Relaxed crystal structures

ScCr2Si2 (I4/mmm), relaxed in r2SCAN:
{"group": "I4/mmm", "cell": {"a": 3.835, "c": 10.643}, "sites": [["Sc", "2a", 0, 0, 0], ["Cr", "4d", 0, 0.5, 0.25], ["Si", "4e", 0, 0, 0.3918]]}

LuScCr4Si4 (P4/mmm), relaxed in r2SCAN:
{"group": "P4/mmm", "cell": {"a": 3.872, "c": 10.643}, "sites": [["Sc", "1a", 0, 0, 0], ["Lu", "1d", 0.5, 0.5, 0.5], ["Cr", "4i", 0, 0.5, 0.2487], ["Si", "2h", 0.5, 0.5, 0.1083], ["Si", "2g", 0, 0, 0.3898]]}

LuScCr4Si4 (P4/mmm), relaxed in PBEsol:
{"group": "P4/mmm", "cell": {"a": 3.76, "c": 10.504}, "sites": [["Sc", "1a", 0, 0, 0], ["Lu", "1d", 0.5, 0.5, 0.5], ["Cr", "4i", 0, 0.5, 0.2486], ["Si", "2h", 0.5, 0.5, 0.1107], ["Si", "2g", 0, 0, 0.387]]}

MgCr2Si2 (I4/mmm), relaxed in r2SCAN:
{"group": "I4/mmm", "cell": {"a": 3.861, "c": 10.731}, "sites": [["Mg", "2a", 0, 0, 0], ["Cr", "4d", 0, 0.5, 0.25], ["Si", "4e", 0, 0, 0.3928]]}

TmScCr4Si4 (P4/mmm), relaxed in r2SCAN:
{"group": "P4/mmm", "cell": {"a": 3.887, "c": 10.644}, "sites": [["Sc", "1a", 0, 0, 0], ["Tm", "1d", 0.5, 0.5, 0.5], ["Cr", "4i", 0, 0.5, 0.2482], ["Si", "2h", 0.5, 0.5, 0.1083], ["Si", "2g", 0, 0, 0.3893]]}

LuScCr4Si4 (P21/m), relaxed in r2SCAN:
{"group": "P2_1/m", "cell": {"a": 7.479, "b": 5.243, "c": 7.776, "beta": 89.38}, "sites": [["Lu", "2e", 0.3925, 0.25, 0.2583], ["Sc", "2e", 0.8879, 0.25, 0.7403], ["Cr", "2e", 0.0075, 0.25, 0.1107], ["Cr", "2e", 0.5065, 0.25, 0.8892], ["Cr", "4f", 0.2482, 0.0016, 0.625], ["Si", "2e", 0.0496, 0.25, 0.4146], ["Si", "2e", 0.5535, 0.25, 0.5863], ["Si", "4f", 0.2492, -0.0025, 0.9583]]}

LuScCr4Si4 (C2/m), relaxed in r2SCAN:
{"group": "C2/m", "cell": {"a": 11.328, "b": 3.876, "c": 7.735, "beta": 109.95}, "sites": [["Lu", "2a", 0, 0, 0], ["Sc", "2c", 0, 0, 0.5], ["Cr", "4i", 0.7491, 0, 0.126], ["Cr", "4i", 0.7513, 0, 0.6243], ["Si", "4i", 0.6102, 0, 0.8022], ["Si", "4i", 0.608, 0, 0.3071]]}
